Relaxed structures from a DFT study of these cases:
- In in place of one Si atom in the top plane of the Si-terminated CoSi2(111) surface
- In in place of one Si atom 1.5 Å below the Si-terminated CoSi2(111) surface
- In in place of one Si atom 4.5 Å below the Si-terminated CoSi2(111) surface
- In in place of one Si atom 6.1 Å below the Si-terminated CoSi2(111) surface

They can include metastable forms, forms that only their symmetry keeps from distorting, and reference structures, such as a clean host or a free molecule. Many lattices were held, and may come from another functional. Learned potentials proposed many of the starting structures, and made any amorphous part.

A slab (16 Co, 1 In and 31 Si atoms), relaxed in rev-vdW-DF2 with the first 12 atoms held:
48
Lattice="7.5604 0 0 -3.7802 6.5475 0 0 0 24.3" pbc="T T F"
Si 0 2.183 5.5
Si 3.78 2.183 5.5
Si -1.89 5.456 5.5
Si 1.89 5.456 5.5
Co 1.89 1.091 6.272
Co 5.67 1.091 6.272
Co 0 4.365 6.272
Co 3.78 4.365 6.272
Si 0 0 7.043
Si 3.78 0 7.043
Si -1.89 3.274 7.043
Si 1.89 3.274 7.043
Si 1.89 1.091 8.565
Si 5.671 1.091 8.565
Si 0 4.365 8.565
Si 3.781 4.365 8.567
Co 3.781 0 9.35
Co 0 0.006 9.366
Co -1.885 3.271 9.366
Co 1.886 3.271 9.366
Si 0.001 2.182 10.143
Si 3.781 2.181 10.111
Si -1.889 5.457 10.111
Si 1.89 5.457 10.111
Si 0.001 0.012 11.681
Si 3.781 0 11.658
Si -1.879 3.268 11.681
Si 1.881 3.268 11.68
Co 3.781 2.181 12.42
Co -1.888 5.457 12.421
Co 1.89 5.457 12.42
Co 0.001 2.183 12.486
Si 1.9 1.086 13.235
Si 5.663 1.086 13.235
Si 0.001 4.375 13.235
Si 3.781 4.365 13.22
Si 3.782 2.184 14.733
Si -1.89 5.456 14.733
Si 1.893 5.455 14.733
Si 0.002 2.183 14.794
Co 1.882 1.097 15.544
Co 5.683 1.098 15.543
Co 0.002 4.353 15.544
Co 3.782 4.365 15.508
Si 1.917 3.288 16.216
Si 5.647 3.288 16.216
Si 3.782 6.519 16.216
In 3.785 0 17.009

A slab (16 Co, 1 In and 31 Si atoms), relaxed in rev-vdW-DF2 with the first 12 atoms held:
48
Lattice="7.5604 0 0 -3.7802 6.5475 0 0 0 24.3" pbc="T T F"
Si 0 2.183 5.5
Si 3.78 2.183 5.5
Si -1.89 5.456 5.5
Si 1.89 5.456 5.5
Co 1.89 1.091 6.272
Co 5.67 1.091 6.272
Co 0 4.365 6.272
Co 3.78 4.365 6.272
Si 0 0 7.043
Si 3.78 0 7.043
Si -1.89 3.274 7.043
Si 1.89 3.274 7.043
Si 1.89 1.098 8.566
Si 5.67 1.091 8.564
Si 0.006 4.362 8.566
Si 3.774 4.362 8.566
Co 3.785 0.003 9.358
Co 7.556 0.003 9.358
Co 1.89 3.274 9.373
Co 5.67 3.269 9.358
Si -0.005 2.18 10.133
Si 3.785 2.18 10.133
Si -1.89 5.456 10.057
Si 1.89 5.462 10.133
Si 3.792 0.007 11.677
Si 7.548 0.007 11.677
Si 1.89 3.274 11.674
Si 5.67 3.26 11.677
Co -1.89 5.456 12.311
Co -0.002 2.182 12.457
Co 3.782 2.182 12.457
Co 1.89 5.458 12.457
Si 1.89 1.146 13.244
Si 5.67 1.091 13.241
Si 0.047 4.338 13.244
Si 3.733 4.338 13.244
Si 0.001 2.183 14.783
Si 3.779 2.183 14.783
In -1.89 5.457 14.8
Si 1.89 5.455 14.783
Co 5.67 1.092 15.539
Co 1.89 1.208 15.679
Co 0.1 4.307 15.679
Co 3.68 4.307 15.679
Si 3.845 0.038 16.344
Si 7.495 0.038 16.345
Si 5.67 3.199 16.345
Si 1.89 3.274 16.48

A slab (16 Co, 1 In and 31 Si atoms), relaxed in rev-vdW-DF2 with the first 12 atoms held:
48
Lattice="7.5604 0 0 -3.7802 6.5475 0 0 0 24.3" pbc="T T F"
Si 0 2.183 5.5
Si 3.78 2.183 5.5
Si -1.89 5.456 5.5
Si 1.89 5.456 5.5
Co 1.89 1.091 6.272
Co 5.67 1.091 6.272
Co 0 4.365 6.272
Co 3.78 4.365 6.272
Si 0 0 7.043
Si 3.78 0 7.043
Si -1.89 3.274 7.043
Si 1.89 3.274 7.043
Si 1.89 1.082 8.554
Si 5.67 1.09 8.567
Si -0.008 4.369 8.554
Si 3.788 4.369 8.554
Co 1.89 3.273 9.348
Co -1.89 3.296 9.38
Co -3.76 6.535 9.38
Co -0.021 6.535 9.38
Si -0.004 2.179 10.091
Si 3.784 2.179 10.091
Si 1.89 5.46 10.091
Si -1.89 5.455 10.236
Si -1.89 3.295 11.689
Si 1.89 3.271 11.664
Si -3.761 6.534 11.69
Si -0.02 6.534 11.69
Co 0.014 2.189 12.386
Co 3.766 2.188 12.386
Co 1.89 5.437 12.387
Co -1.89 5.454 12.615
Si 5.67 1.088 13.111
Si 1.89 1.104 13.212
Si 0.012 4.355 13.214
Si 3.767 4.355 13.213
Si 0.019 2.188 14.689
Si 3.763 2.188 14.689
Si 1.891 5.43 14.689
Co 5.671 1.086 15.378
Co 1.891 1.062 15.494
Co -0.019 4.372 15.496
Co 3.801 4.371 15.495
Si 3.844 0.032 16.1
Si 7.499 0.031 16.1
Si 5.671 3.196 16.099
Si 1.891 3.267 16.126
In -1.888 5.445 17.98

A slab (16 Co, 1 In and 31 Si atoms), relaxed in rev-vdW-DF2 with the first 12 atoms held:
48
Lattice="7.5604 0 0 -3.7802 6.5475 0 0 0 24.3" pbc="T T F"
Si 0 2.183 5.5
Si 3.78 2.183 5.5
Si -1.89 5.456 5.5
Si 1.89 5.456 5.5
Co 1.89 1.091 6.272
Co 5.67 1.091 6.272
Co 0 4.365 6.272
Co 3.78 4.365 6.272
Si 0 0 7.043
Si 3.78 0 7.043
Si -1.89 3.274 7.043
Si 1.89 3.274 7.043
Si 1.898 1.096 8.568
Si 5.662 1.096 8.568
Si 0 4.365 8.569
Si 3.78 4.356 8.568
Co 0 0 9.284
Co 3.78 0.008 9.38
Co 1.897 3.27 9.379
Co 5.663 3.27 9.379
Si 0 2.227 10.137
Si -1.851 5.434 10.137
Si 1.852 5.434 10.137
Si 3.781 2.182 10.157
Si 3.78 0.009 11.703
Si 1.898 3.269 11.703
Si 5.663 3.269 11.703
In 0.001 0 11.753
Co 3.781 2.183 12.475
Co 0 2.325 12.579
Co -1.766 5.385 12.579
Co 1.767 5.385 12.579
Si 1.936 1.117 13.352
Si 5.626 1.117 13.352
Si 3.781 4.313 13.352
Si 0 4.365 13.485
Si 3.78 2.182 14.847
Si 0 2.193 14.892
Si -1.881 5.45 14.892
Si 1.881 5.45 14.892
Co 1.894 1.093 15.64
Co 5.666 1.093 15.641
Co 3.78 4.36 15.641
Co 0 4.364 15.764
Si 0 0 16.33
Si 3.78 0.019 16.372
Si 1.907 3.263 16.372
Si 5.653 3.263 16.372

A slab (16 Co, 1 In and 31 Si atoms), relaxed in rev-vdW-DF2 with the first 12 atoms held:
48
Lattice="7.5604 0 0 -3.7802 6.5475 0 0 0 24.3" pbc="T T F"
Si 0 2.183 5.5
Si 3.78 2.183 5.5
Si -1.89 5.456 5.5
Si 1.89 5.456 5.5
Co 1.89 1.091 6.272
Co 5.67 1.091 6.272
Co 0 4.365 6.272
Co 3.78 4.365 6.272
Si 0 0 7.043
Si 3.78 0 7.043
Si -1.89 3.274 7.043
Si 1.89 3.274 7.043
Si 1.891 1.091 8.517
Si 5.67 1.139 8.559
Si -0.041 4.341 8.559
Si 3.822 4.341 8.559
Co 0.103 0.06 9.358
Co 3.678 0.059 9.358
Co 1.89 3.155 9.358
Co -1.89 3.274 9.426
Si -0.008 2.187 10.204
Si 3.788 2.187 10.204
Si -1.89 5.447 10.204
In 1.891 5.457 10.202
Si -1.89 3.273 11.748
Si 0.039 0.022 11.795
Si 3.741 0.022 11.795
Si 1.89 3.228 11.795
Co -0.013 2.19 12.529
Co 3.793 2.19 12.529
Co -1.89 5.44 12.529
Co 1.89 5.456 12.677
Si 1.89 1.09 13.316
Si 5.67 1.105 13.349
Si -0.012 4.358 13.349
Si 3.792 4.358 13.349
Si -0.01 2.188 14.859
Si 3.789 2.188 14.858
Si -1.891 5.445 14.859
Si 1.89 5.456 14.934
Co 1.89 1.091 15.604
Co 5.67 1.098 15.658
Co -0.006 4.362 15.658
Co 3.786 4.362 15.658
Si 0.012 0.007 16.322
Si 3.768 0.008 16.322
Si -1.891 3.274 16.348
Si 1.89 3.26 16.322
